Relaxed structures from a DFT study of acac adsorbed on Ru(0001)

They can include metastable forms and reference structures, such as a clean host or a free molecule. Learned potentials proposed many of the starting structures, and made any amorphous part.

A slab (C5H7O2Ru64), relaxed in rev-vdW-DF2 with the first 32 atoms held:
78
Lattice="10.8425 0 0 -5.4212 9.3898 0 0 0 25" pbc="T T F"
Ru 0 1.565 6
Ru 2.711 1.565 6
Ru 5.421 1.565 6
Ru 8.132 1.565 6
Ru -1.355 3.912 6
Ru 1.355 3.912 6
Ru 4.066 3.912 6
Ru 6.777 3.912 6
Ru -2.711 6.26 6
Ru 0 6.26 6
Ru 2.711 6.26 6
Ru 5.421 6.26 6
Ru -4.066 8.607 6
Ru -1.355 8.607 6
Ru 1.355 8.607 6
Ru 4.066 8.607 6
Ru 1.355 0.783 8.138
Ru 4.066 0.783 8.138
Ru 6.777 0.783 8.138
Ru 9.487 0.783 8.138
Ru 0 3.13 8.138
Ru 2.711 3.13 8.138
Ru 5.421 3.13 8.138
Ru 8.132 3.13 8.138
Ru -1.355 5.477 8.138
Ru 1.355 5.477 8.138
Ru 4.066 5.477 8.138
Ru 6.777 5.477 8.138
Ru -2.711 7.825 8.138
Ru 0 7.825 8.138
Ru 2.711 7.825 8.138
Ru 5.421 7.825 8.138
Ru 5.428 6.256 10.239
Ru -0.003 1.57 10.277
Ru 2.716 1.562 10.276
Ru 5.423 1.565 10.272
Ru 8.145 1.564 10.276
Ru -1.349 3.909 10.265
Ru 1.35 3.912 10.277
Ru 4.064 3.908 10.262
Ru 6.779 3.905 10.26
Ru 0.008 6.249 10.276
Ru -2.702 6.261 10.26
Ru 2.718 6.262 10.267
Ru -4.063 8.611 10.262
Ru -1.355 8.605 10.272
Ru 1.36 8.605 10.275
Ru 4.068 8.6 10.267
Ru 1.377 0.803 12.323
Ru 4.055 0.789 12.331
Ru 6.729 0.815 12.318
Ru -0.01 3.136 12.335
Ru 2.703 3.101 12.323
Ru 5.427 3.133 12.321
Ru 8.126 3.148 12.329
Ru -1.374 5.474 12.329
Ru 6.812 5.457 12.31
Ru -2.71 7.819 12.321
Ru -0.052 7.85 12.318
Ru 9.463 0.771 12.367
Ru 4.101 5.444 12.387
Ru 1.354 5.504 12.367
Ru 5.468 7.812 12.387
Ru 2.64 7.865 12.452
O 2.177 6.526 14.068
O 3.567 8.938 14.067
C 3.392 5.913 14.37
C 4.707 8.193 14.37
C 4.581 6.746 14.463
H 0.436 0.515 15.009
H 2.487 4.06 15.011
H 5.419 6.263 14.973
C 3.252 4.775 15.356
C 5.621 8.886 15.355
H 4.202 4.239 15.477
H -4.281 8.331 15.477
H 2.933 5.172 16.337
H 5.118 8.964 16.336

A slab (C5H7O2Ru64), relaxed in rev-vdW-DF2 with the first 32 atoms held:
78
Lattice="10.8425 0 0 -5.4212 9.3898 0 0 0 25" pbc="T T F"
Ru 0 1.565 6
Ru 2.711 1.565 6
Ru 5.421 1.565 6
Ru 8.132 1.565 6
Ru -1.355 3.912 6
Ru 1.355 3.912 6
Ru 4.066 3.912 6
Ru 6.777 3.912 6
Ru -2.711 6.26 6
Ru 0 6.26 6
Ru 2.711 6.26 6
Ru 5.421 6.26 6
Ru -4.066 8.607 6
Ru -1.355 8.607 6
Ru 1.355 8.607 6
Ru 4.066 8.607 6
Ru 1.355 0.783 8.138
Ru 4.066 0.783 8.138
Ru 6.777 0.783 8.138
Ru 9.487 0.783 8.138
Ru 0 3.13 8.138
Ru 2.711 3.13 8.138
Ru 5.421 3.13 8.138
Ru 8.132 3.13 8.138
Ru -1.355 5.477 8.138
Ru 1.355 5.477 8.138
Ru 4.066 5.477 8.138
Ru 6.777 5.477 8.138
Ru -2.711 7.825 8.138
Ru 0 7.825 8.138
Ru 2.711 7.825 8.138
Ru 5.421 7.825 8.138
Ru -1.345 3.893 10.248
Ru 0.016 6.271 10.245
Ru 0.009 1.559 10.273
Ru 2.715 1.558 10.27
Ru 5.431 1.557 10.274
Ru 8.131 1.566 10.291
Ru 1.36 3.913 10.267
Ru 4.076 3.911 10.267
Ru 6.781 3.908 10.266
Ru -2.713 6.261 10.25
Ru 2.722 6.252 10.27
Ru 5.419 6.267 10.265
Ru -4.051 8.599 10.277
Ru -1.349 8.599 10.267
Ru 1.372 8.612 10.274
Ru 4.075 8.605 10.28
Ru 1.341 0.792 12.331
Ru 4.056 0.817 12.324
Ru 6.793 0.797 12.336
Ru 9.498 0.776 12.33
Ru 0.03 3.11 12.324
Ru 2.706 3.135 12.331
Ru 5.383 3.101 12.325
Ru 6.761 5.417 12.343
Ru -1.329 5.462 12.293
Ru 1.38 5.457 12.321
Ru 4.062 5.476 12.333
Ru 2.745 7.819 12.328
Ru 5.401 7.838 12.33
Ru 8.107 3.167 12.389
Ru -2.7 7.819 12.423
Ru 0.012 7.827 12.361
O 7.732 4.655 14.064
C -2.014 5.503 14.318
O -0.268 7.876 14.382
C -2.471 6.916 14.483
C -1.569 8.011 14.61
H 3.9 0.769 14.915
H -3.451 7.038 14.962
H -0.784 3.914 15.116
C -1.077 4.946 15.366
H -0.174 5.567 15.441
C -1.96 9.252 15.373
H -3.048 9.374 15.444
H -1.585 4.934 16.348
H -1.532 9.175 16.388

A slab (C5H7O2Ru64), relaxed in rev-vdW-DF2 with the first 32 atoms held:
78
Lattice="10.8425 0 0 -5.4212 9.3898 0 0 0 25" pbc="T T F"
Ru 0 1.565 6
Ru 2.711 1.565 6
Ru 5.421 1.565 6
Ru 8.132 1.565 6
Ru -1.355 3.912 6
Ru 1.355 3.912 6
Ru 4.066 3.912 6
Ru 6.777 3.912 6
Ru -2.711 6.26 6
Ru 0 6.26 6
Ru 2.711 6.26 6
Ru 5.421 6.26 6
Ru -4.066 8.607 6
Ru -1.355 8.607 6
Ru 1.355 8.607 6
Ru 4.066 8.607 6
Ru 1.355 0.783 8.138
Ru 4.066 0.783 8.138
Ru 6.777 0.783 8.138
Ru 9.487 0.783 8.138
Ru 0 3.13 8.138
Ru 2.711 3.13 8.138
Ru 5.421 3.13 8.138
Ru 8.132 3.13 8.138
Ru -1.355 5.477 8.138
Ru 1.355 5.477 8.138
Ru 4.066 5.477 8.138
Ru 6.777 5.477 8.138
Ru -2.711 7.825 8.138
Ru 0 7.825 8.138
Ru 2.711 7.825 8.138
Ru 5.421 7.825 8.138
Ru 6.786 3.906 10.246
Ru 1.362 8.595 10.236
Ru 0.007 1.565 10.275
Ru 2.717 1.556 10.273
Ru 5.431 1.561 10.29
Ru 8.137 1.56 10.256
Ru -1.342 3.915 10.262
Ru 1.364 3.906 10.274
Ru 4.07 3.906 10.275
Ru -2.712 6.26 10.278
Ru 0.005 6.258 10.271
Ru 2.715 6.257 10.29
Ru 5.433 6.257 10.272
Ru -4.059 8.606 10.264
Ru -1.342 8.608 10.27
Ru 4.077 8.606 10.271
Ru 1.345 0.777 12.333
Ru 4.046 0.764 12.334
Ru 0.041 3.139 12.325
Ru 2.702 3.124 12.331
Ru -1.319 5.507 12.316
Ru 1.341 5.457 12.334
Ru 4.029 5.499 12.314
Ru -2.703 7.841 12.33
Ru -0.019 7.816 12.323
Ru 2.712 7.795 12.329
Ru 5.45 7.824 12.324
Ru 9.508 0.748 12.353
Ru 6.769 0.81 12.399
Ru 5.429 3.152 12.363
Ru 8.19 3.167 12.386
Ru 6.733 5.446 12.353
O 8.145 0.253 14.014
O 6.137 4.126 14.168
C 7.294 1.265 14.415
C 7.999 2.564 14.497
C 7.414 3.859 14.524
H 8.985 2.501 14.976
H -3.059 5.939 15.015
H -1.679 4.843 15.343
H 0.418 9.309 15.275
C -2.775 4.934 15.357
C 6.307 0.89 15.491
H 5.522 1.656 15.564
H 7.725 4.816 16.401
H 6.829 0.826 16.463

A slab (C5H7O2Ru64), relaxed in rev-vdW-DF2 with the first 32 atoms held:
78
Lattice="10.8425 0 0 -5.4212 9.3898 0 0 0 25" pbc="T T F"
Ru 0 1.565 6
Ru 2.711 1.565 6
Ru 5.421 1.565 6
Ru 8.132 1.565 6
Ru -1.355 3.912 6
Ru 1.355 3.912 6
Ru 4.066 3.912 6
Ru 6.777 3.912 6
Ru -2.711 6.26 6
Ru 0 6.26 6
Ru 2.711 6.26 6
Ru 5.421 6.26 6
Ru -4.066 8.607 6
Ru -1.355 8.607 6
Ru 1.355 8.607 6
Ru 4.066 8.607 6
Ru 1.355 0.783 8.138
Ru 4.066 0.783 8.138
Ru 6.777 0.783 8.138
Ru 9.487 0.783 8.138
Ru 0 3.13 8.138
Ru 2.711 3.13 8.138
Ru 5.421 3.13 8.138
Ru 8.132 3.13 8.138
Ru -1.355 5.477 8.138
Ru 1.355 5.477 8.138
Ru 4.066 5.477 8.138
Ru 6.777 5.477 8.138
Ru -2.711 7.825 8.138
Ru 0 7.825 8.138
Ru 2.711 7.825 8.138
Ru 5.421 7.825 8.138
Ru 0.003 1.56 10.278
Ru 2.721 1.56 10.274
Ru 5.421 1.56 10.273
Ru 8.141 1.56 10.277
Ru -1.348 3.902 10.265
Ru 1.358 3.907 10.27
Ru 4.074 3.909 10.28
Ru 6.788 3.907 10.27
Ru -2.708 6.257 10.263
Ru 0.009 6.256 10.263
Ru 2.714 6.255 10.266
Ru 5.429 6.255 10.268
Ru -4.06 8.6 10.27
Ru -1.348 8.595 10.267
Ru 1.363 8.599 10.271
Ru 4.072 8.602 10.267
Ru 4.068 0.777 12.312
Ru 2.728 3.148 12.325
Ru 5.413 3.147 12.324
Ru 0 3.175 12.325
Ru 8.143 3.177 12.323
Ru 1.342 5.446 12.323
Ru 4.066 5.44 12.317
Ru 6.791 5.448 12.322
Ru -1.355 5.473 12.328
Ru -2.672 7.806 12.316
Ru -0.033 7.802 12.317
Ru 2.695 7.796 12.344
Ru 5.443 7.797 12.344
Ru 1.4 0.806 12.368
Ru 6.74 0.805 12.37
Ru 9.492 0.809 12.375
H 2.006 0.723 14.222
H 6.12 0.747 14.204
O 2.655 7.993 14.391
O 5.47 7.994 14.393
C 2.782 9.289 14.513
C 5.34 9.289 14.519
C 9.483 0.572 14.559
C 1.13 0.662 14.973
C 6.993 0.664 14.961
H 9.482 1.574 14.995
H 0.91 1.682 15.305
H 7.216 1.678 15.309
H 6.482 0.078 15.744
H 1.626 0.083 15.771

A slab (C5H7O2Ru64), relaxed in rev-vdW-DF2 with the first 32 atoms held:
78
Lattice="10.8425 0 0 -5.4212 9.3898 0 0 0 25" pbc="T T F"
Ru 0 1.565 6
Ru 2.711 1.565 6
Ru 5.421 1.565 6
Ru 8.132 1.565 6
Ru -1.355 3.912 6
Ru 1.355 3.912 6
Ru 4.066 3.912 6
Ru 6.777 3.912 6
Ru -2.711 6.26 6
Ru 0 6.26 6
Ru 2.711 6.26 6
Ru 5.421 6.26 6
Ru -4.066 8.607 6
Ru -1.355 8.607 6
Ru 1.355 8.607 6
Ru 4.066 8.607 6
Ru 1.355 0.783 8.138
Ru 4.066 0.783 8.138
Ru 6.777 0.783 8.138
Ru 9.487 0.783 8.138
Ru 0 3.13 8.138
Ru 2.711 3.13 8.138
Ru 5.421 3.13 8.138
Ru 8.132 3.13 8.138
Ru -1.355 5.477 8.138
Ru 1.355 5.477 8.138
Ru 4.066 5.477 8.138
Ru 6.777 5.477 8.138
Ru -2.711 7.825 8.138
Ru 0 7.825 8.138
Ru 2.711 7.825 8.138
Ru 5.421 7.825 8.138
Ru 0.009 1.562 10.263
Ru 2.713 1.564 10.271
Ru 5.427 1.564 10.278
Ru 8.132 1.565 10.265
Ru -1.352 3.905 10.271
Ru 1.361 3.907 10.266
Ru 4.07 3.91 10.27
Ru 6.78 3.907 10.277
Ru -2.703 6.26 10.274
Ru 0.007 6.256 10.28
Ru 2.718 6.258 10.267
Ru 5.423 6.258 10.272
Ru -4.066 8.607 10.267
Ru -1.352 8.6 10.274
Ru 1.363 8.608 10.271
Ru 4.072 8.6 10.263
Ru 1.325 0.755 12.318
Ru 6.824 0.762 12.323
Ru 9.485 0.783 12.328
Ru -0.029 3.13 12.322
Ru 2.68 3.124 12.343
Ru 8.172 3.099 12.323
Ru -1.329 5.474 12.324
Ru 1.328 5.493 12.317
Ru 4.055 5.503 12.345
Ru -2.709 7.822 12.313
Ru 0.016 7.803 12.324
Ru 2.696 7.849 12.322
Ru 5.429 7.863 12.319
Ru 4.069 0.731 12.372
Ru 5.45 3.113 12.375
Ru 6.823 5.5 12.369
H 3.675 0.236 14.208
H 7.036 6.071 14.229
O 2.825 2.991 14.394
O 4.237 5.43 14.397
C 4.009 2.455 14.517
C 5.29 4.669 14.525
C 5.233 3.225 14.559
C 4.066 1.023 14.963
H 6.099 2.721 14.994
C 6.558 5.333 14.978
H 5.057 0.698 15.297
H 7.336 4.631 15.299
H 3.312 0.879 15.755
H 6.307 6.044 15.784

A slab (C5H7O2Ru64), relaxed in rev-vdW-DF2 with the first 32 atoms held:
78
Lattice="10.8425 0 0 -5.4212 9.3898 0 0 0 25" pbc="T T F"
Ru 0 1.565 6
Ru 2.711 1.565 6
Ru 5.421 1.565 6
Ru 8.132 1.565 6
Ru -1.355 3.912 6
Ru 1.355 3.912 6
Ru 4.066 3.912 6
Ru 6.777 3.912 6
Ru -2.711 6.26 6
Ru 0 6.26 6
Ru 2.711 6.26 6
Ru 5.421 6.26 6
Ru -4.066 8.607 6
Ru -1.355 8.607 6
Ru 1.355 8.607 6
Ru 4.066 8.607 6
Ru 1.355 0.783 8.138
Ru 4.066 0.783 8.138
Ru 6.777 0.783 8.138
Ru 9.487 0.783 8.138
Ru 0 3.13 8.138
Ru 2.711 3.13 8.138
Ru 5.421 3.13 8.138
Ru 8.132 3.13 8.138
Ru -1.355 5.477 8.138
Ru 1.355 5.477 8.138
Ru 4.066 5.477 8.138
Ru 6.777 5.477 8.138
Ru -2.711 7.825 8.138
Ru 0 7.825 8.138
Ru 2.711 7.825 8.138
Ru 5.421 7.825 8.138
Ru -2.7 6.24 10.245
Ru -4.079 8.609 10.247
Ru -1.34 8.608 10.247
Ru 0.014 1.566 10.29
Ru 2.717 1.562 10.266
Ru 5.44 1.565 10.266
Ru 8.14 1.557 10.278
Ru -1.346 3.895 10.275
Ru 1.357 3.907 10.274
Ru 4.075 3.905 10.266
Ru 6.777 3.908 10.267
Ru 0 6.258 10.265
Ru 2.715 6.261 10.269
Ru 5.432 6.254 10.268
Ru 1.353 8.6 10.278
Ru 4.071 8.601 10.272
Ru 4.031 0.819 12.343
Ru 6.805 0.794 12.328
Ru 9.479 0.778 12.333
Ru 0.009 3.107 12.334
Ru 5.426 3.137 12.333
Ru 8.117 3.101 12.327
Ru 2.716 3.177 12.326
Ru 1.395 5.473 12.323
Ru 4.073 5.479 12.33
Ru 6.752 5.464 12.321
Ru -2.731 7.812 12.29
Ru 2.732 7.831 12.331
Ru 5.394 7.807 12.325
Ru 1.413 0.79 12.39
Ru -1.353 5.465 12.365
Ru -0.005 7.819 12.423
O 2.88 0.369 14.065
C -2.353 8.383 14.313
O -1.173 5.686 14.384
C -0.902 8.074 14.483
C -0.404 6.745 14.612
H 1.432 5.631 14.917
H -0.307 8.861 14.967
H -4.345 8.122 15.112
C 0.865 6.464 15.375
H -3.23 6.755 15.426
H 1.514 7.345 15.444
C -3.307 7.848 15.358
H -3.059 8.286 16.344
H 0.585 6.132 16.391
